Relaxed surfaces of SY4P2 (R-3m)

Miller indices refer to the conventional cell with roughly a = 3.9 Å, c = 38.5 Å. A slab's termination, or an adsorbate's site, needn't be the most stable one. Unless it was free, the lattice is the bulk crystal's, which may come from another functional.

A (0001) slab (2 P, 1 S and 4 Y atoms), relaxed in r2SCAN:
7
Lattice="3.9429 0 0 -1.9715 3.4147 0 0 0 24.9883" pbc="T T F"
Y 0 0 7.722
P 1.971 1.138 9.228
Y 0 2.276 10.813
S 0 0 12.494
Y 1.971 1.138 14.176
P 0 2.276 15.76
Y 0 0 17.267

A (01-18) slab (8 P, 4 S and 16 Y atoms), relaxed in r2SCAN:
28
Lattice="3.9429 0 0 0 15.6897 0 0 0 23.7612" pbc="T T F"
P 1.971 1.825 7.587
S 1.971 5.754 7.618
P 1.971 9.73 7.574
Y 0 3.763 7.836
Y 0 7.792 7.839
Y 0 15.6 7.808
Y 0 11.587 7.958
Y 1.971 9.75 10.449
Y 1.971 1.754 10.474
S 0 3.805 10.495
Y 1.971 5.853 10.52
P 0 7.794 10.527
Y 1.971 13.581 10.472
P 0 15.519 10.491
P 1.971 13.512 13.234
Y 0 15.453 13.241
S 1.971 1.811 13.266
Y 0 3.863 13.288
P 1.971 5.788 13.27
Y 0 7.725 13.289
Y 0 11.557 13.312
Y 1.971 9.719 15.803
Y 1.971 1.853 15.925
Y 1.971 13.515 15.922
Y 1.971 5.706 15.953
S 0 15.552 16.143
P 0 3.792 16.174
P 0 11.576 16.187

A (0 1 -1 11) slab (10 P, 5 S and 20 Y atoms), relaxed in r2SCAN:
35
Lattice="3.9429 0 0 1.9715 17.8889 0 0 0 26.9586" pbc="T T F"
Y 1.971 6.189 7.795
P 3.943 8.058 7.878
Y 1.971 9.927 8.439
S 3.943 11.902 8.535
Y 1.971 13.865 9.057
P 3.943 15.815 9.073
Y 1.971 17.588 9.717
Y 3.943 3.633 10.134
P 1.971 5.555 10.391
Y 3.943 7.487 10.717
S 1.971 9.509 11.066
Y 3.943 11.535 11.418
P 1.971 13.448 11.715
Y 3.943 15.399 11.917
Y 1.971 1.255 12.533
P 3.943 3.168 12.821
Y 1.971 5.091 13.125
S 3.943 7.099 13.479
Y 1.971 9.107 13.833
P 3.943 11.03 14.137
Y 1.971 12.943 14.426
Y 1.971 16.688 15.042
P 1.971 0.749 15.244
Y 3.943 2.662 15.54
S 1.971 4.688 15.893
Y 3.943 6.711 16.242
P 1.971 8.643 16.567
Y 3.943 10.565 16.825
Y 3.943 14.498 17.241
Y 1.971 0.332 17.902
P 1.971 16.271 17.885
S 3.943 2.295 18.423
Y 1.971 4.27 18.519
P 3.943 6.139 19.081
Y 1.971 8.008 19.163

A (01-15) slab (8 P, 4 S and 16 Y atoms), relaxed in r2SCAN:
28
Lattice="3.9429 0 0 1.9715 13.9871 0 0 0 26.9541" pbc="T T F"
P 1.971 2.424 7.912
Y 3.943 4.279 8.044
Y 3.943 0.595 8.568
S 3.943 12.578 8.745
Y 1.971 10.691 9.329
P 3.943 8.768 9.438
Y 1.971 6.908 9.935
Y 1.971 3.038 10.743
P 3.943 1.135 11.199
Y 3.943 13.234 11.58
S 1.971 11.22 11.944
Y 3.943 9.2 12.285
P 1.971 7.298 12.648
Y 3.943 5.404 13.05
Y 3.943 1.636 13.904
P 3.943 13.73 14.306
Y 1.971 11.828 14.669
S 3.943 9.807 15.01
Y 1.971 7.793 15.374
P 3.943 5.905 15.755
Y 1.971 4.002 16.211
Y 1.971 0.133 17.019
P 1.971 12.259 17.516
Y 3.943 10.337 17.625
S 1.971 8.449 18.209
Y 3.943 6.445 18.386
Y 3.943 2.761 18.91
P 1.971 4.616 19.042
